Relaxed surfaces of Zr10In3Sb3 (Fmm2)

Miller indices refer to the conventional cell with roughly a = 5.7 Å, b = 15.9 Å, c = 15.9 Å. A slab's termination, or an adsorbate's site, needn't be the most stable one. Unless it was free, the lattice is the bulk crystal's, which may come from another functional.

A (001) slab (3 In, 3 Sb and 10 Zr atoms), relaxed in RPBE with the first 9 atoms held:
16
Lattice="5.7076 0 0 2.8538 8.0208 0 0 0 21.4479" pbc="T T F"
Sb 2.854 2.639 6.301
Sb 5.708 5.382 6.301
Zr 1.484 0 6.457
Zr 4.224 0 6.457
Zr 5.708 2.853 7.84
Zr 2.854 5.167 7.84
In 0 0 8.901
Zr 2.854 1.591 9.101
Zr 5.708 6.43 9.101
In 1.427 4.01 10.172
In 4.281 4.01 10.172
Zr 5.708 1.696 11.535
Zr 2.854 6.325 11.535
Sb 2.854 0 11.885
Zr 2.854 3.296 12.643
Zr 5.708 4.725 12.643

A (001) slab (3 In, 3 Sb and 10 Zr atoms), relaxed in RPBE with the first 7 atoms held:
16
Lattice="5.7076 0 0 2.8538 8.0208 0 0 0 21.4479" pbc="T T F"
Zr 2.854 3.296 6.223
Zr 5.708 4.725 6.223
Sb 2.854 0 7.041
Zr 5.708 1.679 7.372
Zr 2.854 6.342 7.372
In 1.427 4.01 8.673
In 4.281 4.01 8.673
Zr 2.854 1.549 9.681
Zr 5.708 6.472 9.681
In 0 0 9.824
Zr 5.708 2.782 11.164
Zr 2.854 5.238 11.164
Zr 1.469 0 12.337
Zr 4.238 0 12.337
Sb 2.854 2.608 12.533
Sb 5.708 5.413 12.533

A (001) slab with CO added as an adsorbate (1 C, 3 In, 1 O, 3 Sb and 10 Zr atoms), relaxed in RPBE with the first 9 atoms held:
18
Lattice="5.7076 0 0 2.8538 8.0208 0 0 0 21.4479" pbc="T T F"
Sb 2.854 2.639 6.301
Sb 5.708 5.382 6.301
Zr 1.484 0 6.457
Zr 4.224 0 6.457
Zr 5.708 2.853 7.84
Zr 2.854 5.167 7.84
In 0 0 8.901
Zr 2.854 1.591 9.101
Zr 5.708 6.43 9.101
In 4.29 4.005 10.173
In 7.131 4.016 10.21
Zr 5.686 1.668 11.432
Zr 2.897 6.321 11.561
Sb 2.897 0.034 11.847
Zr 2.867 3.072 12.599
Zr 5.61 4.995 12.69
O 2.218 5.128 13.436
C 3.614 5.07 13.363
